Relaxed crystal structures

Ba(OCN)I (Pnma), relaxed in r2SCAN:
{"group": "Pnma", "cell": {"a": 8.579, "b": 4.652, "c": 11.95}, "sites": [["Ba", "4c", 0.2374, 0.25, 0.1518], ["C", "4c", 0.1175, 0.25, 0.4491], ["O", "4c", 0.069, 0.25, 0.3539], ["N", "4c", 0.1628, 0.25, 0.5429], ["I", "4c", 0.0904, 0.25, 0.8567]]}

CaMg(CO3)2 (R32), relaxed in r2SCAN:
{"group": "R32", "cell": {"a": 4.768, "c": 16.602}, "sites": [["Ca", "3a", 0, 0, 0], ["Mg", "3b", 0, 0, 0.5], ["C", "6c", 0, 0, 0.2447], ["O", "18f", 0.2446, 0.956, 0.2458]]}

BeCO3 (P3121), relaxed in r2SCAN:
{"group": "P3_121", "cell": {"a": 4.326, "c": 8.025}, "sites": [["Be", "3a", 0.1415, 0, "1/3"], ["C", "3b", 0.4443, 0, "5/6"], ["O", "3b", 0.1378, 0, "5/6"], ["O", "6c", 0.5146, 0.3207, 0.3953]]}

BeCO3 (Ama2), relaxed in r2SCAN:
{"group": "Ama2", "cell": {"a": 5.626, "b": 6.08, "c": 6.042}, "sites": [["Be", "4a", 0, 0, 0], ["C", "4b", 0.25, 0.7802, 0.7189], ["O", "4b", 0.25, 0.9406, 0.8663], ["O", "8c", 0.0509, 0.2103, 0.1543]]}

LiBC2O6 (C2221), relaxed in r2SCAN:
{"group": "C222_1", "cell": {"a": 5.445, "b": 6.296, "c": 12.364}, "sites": [["B", "4a", 0.1441, 0, 0], ["Li", "4b", 0, 0.0734, 0.25], ["C", "8c", 0.8385, 0.7955, 0.1075], ["O", "8c", 0.9962, 0.9549, 0.0961], ["O", "8c", 0.3078, 0.1816, 0.0205], ["O", "8c", 0.7409, 0.7734, 0.1958]]}

BeCO3 (C2221), relaxed in r2SCAN:
{"group": "C222_1", "cell": {"a": 5.688, "b": 7.654, "c": 4.359}, "sites": [["Be", "4a", 0.1736, 0, 0], ["C", "4b", 0, 0.7192, 0.25], ["O", "4b", 0, 0.8936, 0.25], ["O", "8c", 0.3108, 0.1434, 0.1878]]}
